Relaxed surfaces of OC5Hf3Ti3 (Cm)

Miller indices refer to the conventional cell with roughly a = 5.5 Å, b = 9.5 Å, c = 5.5 Å, beta = 109.5°. A slab's termination, or an adsorbate's site, needn't be the most stable one. Unless it was free, the lattice is the bulk crystal's, which may come from another functional.

A (131) slab (25 C, 15 Hf, 5 O and 15 Ti atoms), relaxed in r2SCAN with the first 12 atoms held:
60
Lattice="7.0838 0 0 2.818 8.535 0 0 0 24.1073" pbc="T T F"
Hf 3.904 1.071 12.011
C 1.718 1.751 11.987
Hf 2.437 3.873 12.005
C 7.379 4.602 11.987
Ti 5.387 5.28 12.003
O 3.156 6.037 12.009
Hf 8.122 6.768 12.034
C 5.96 7.446 11.984
Ti 3.895 8.286 12.006
C 6.065 0.381 12.066
Ti 6.694 2.473 12.123
C 4.648 3.225 12.061
C 5.992 0.342 7.507
C 4.579 3.173 7.52
C 3.132 6.047 7.528
O 6.009 7.463 7.549
C 1.84 1.805 7.573
Hf 6.755 2.501 7.58
C 7.493 4.664 7.556
Hf 5.322 5.329 7.602
Hf 3.9 8.198 7.604
Ti 3.923 1.148 7.685
Ti 2.466 3.91 7.699
Ti 8.208 6.721 7.68
C 3.866 1.058 9.736
O 6.744 2.493 9.681
C 2.429 3.895 9.743
C 8.109 6.733 9.734
Hf 6.018 0.327 9.805
Ti 1.849 1.743 9.791
Hf 4.59 3.224 9.819
Ti 7.464 4.713 9.801
C 5.362 5.359 9.775
Hf 3.207 6.054 9.807
C 3.941 8.216 9.777
Ti 5.992 7.464 9.877
Ti 6.101 0.302 14.21
Hf 1.715 1.779 14.236
Ti 4.606 3.301 14.205
Hf 7.426 4.622 14.235
Hf 5.944 7.412 14.211
O 3.868 1.058 14.313
C 6.65 2.459 14.266
C 2.511 3.922 14.313
C 5.242 5.306 14.263
Ti 3.143 6.035 14.319
C 8.171 6.784 14.314
C 3.826 8.152 14.257
Ti 3.871 1.05 16.323
Ti 2.553 3.846 16.344
Ti 8.13 6.872 16.344
Hf 6.656 2.438 16.423
Hf 5.255 5.331 16.445
C 5.94 0.325 16.478
C 1.821 1.801 16.519
C 4.523 3.169 16.481
O 7.365 4.597 16.481
C 3.111 6.004 16.47
C 6.06 7.497 16.531
Hf 3.864 8.172 16.466

A (10-1) slab (25 C, 15 Hf, 5 O and 15 Ti atoms), relaxed in r2SCAN with the first 12 atoms held:
60
Lattice="6.3285 0 0 0 9.5331 0 0 0 24.1421" pbc="T T F"
Ti 4.748 0 11.994
Hf 1.584 0 12.148
C 3.248 1.592 12.061
C 6.303 1.591 12.136
Ti 4.829 3.092 12.125
Hf 1.608 3.162 12.093
O 3.172 4.767 12.115
C 6.305 4.767 12.142
Hf 1.608 6.371 12.093
Ti 4.829 6.441 12.125
C 3.248 7.941 12.061
C 6.303 7.942 12.136
C 0.093 1.592 7.597
C 3.115 1.598 7.635
O 6.289 4.767 7.625
C 0.093 7.941 7.597
C 3.115 7.935 7.635
Hf 4.733 0 7.68
Hf 4.737 3.158 7.675
C 3.124 4.767 7.656
Hf 4.737 6.375 7.675
Ti 1.597 0 7.786
Ti 1.659 3.076 7.779
Ti 1.659 6.457 7.779
O 1.6 0 9.799
C 1.654 3.169 9.812
Ti 3.166 4.767 9.797
C 1.654 6.364 9.812
C 4.703 0 9.863
Hf 6.315 1.609 9.891
Ti 3.243 1.656 9.916
C 4.713 3.18 9.854
Hf 6.326 4.767 9.914
C 4.713 6.353 9.854
Ti 3.243 7.877 9.916
Hf 6.315 7.924 9.891
Ti 0.018 4.767 14.241
Hf 3.199 1.601 14.306
Ti 0.087 1.652 14.329
C 4.843 3.173 14.348
Hf 3.199 4.767 14.347
C 4.843 6.361 14.348
Ti 0.087 7.881 14.329
Hf 3.199 7.932 14.306
C 1.566 0 14.383
C 1.577 3.174 14.396
C 1.577 6.359 14.396
O 4.787 0 14.458
Ti 1.603 0 16.423
Ti 1.664 3.111 16.451
Hf 4.802 3.172 16.523
Ti 1.664 6.422 16.451
Hf 4.802 6.362 16.523
Hf 4.791 0 16.561
C 0.102 1.598 16.564
C 3.16 1.608 16.612
O 0.026 4.767 16.597
C 3.149 4.767 16.608
C 0.102 7.935 16.564
C 3.16 7.925 16.612
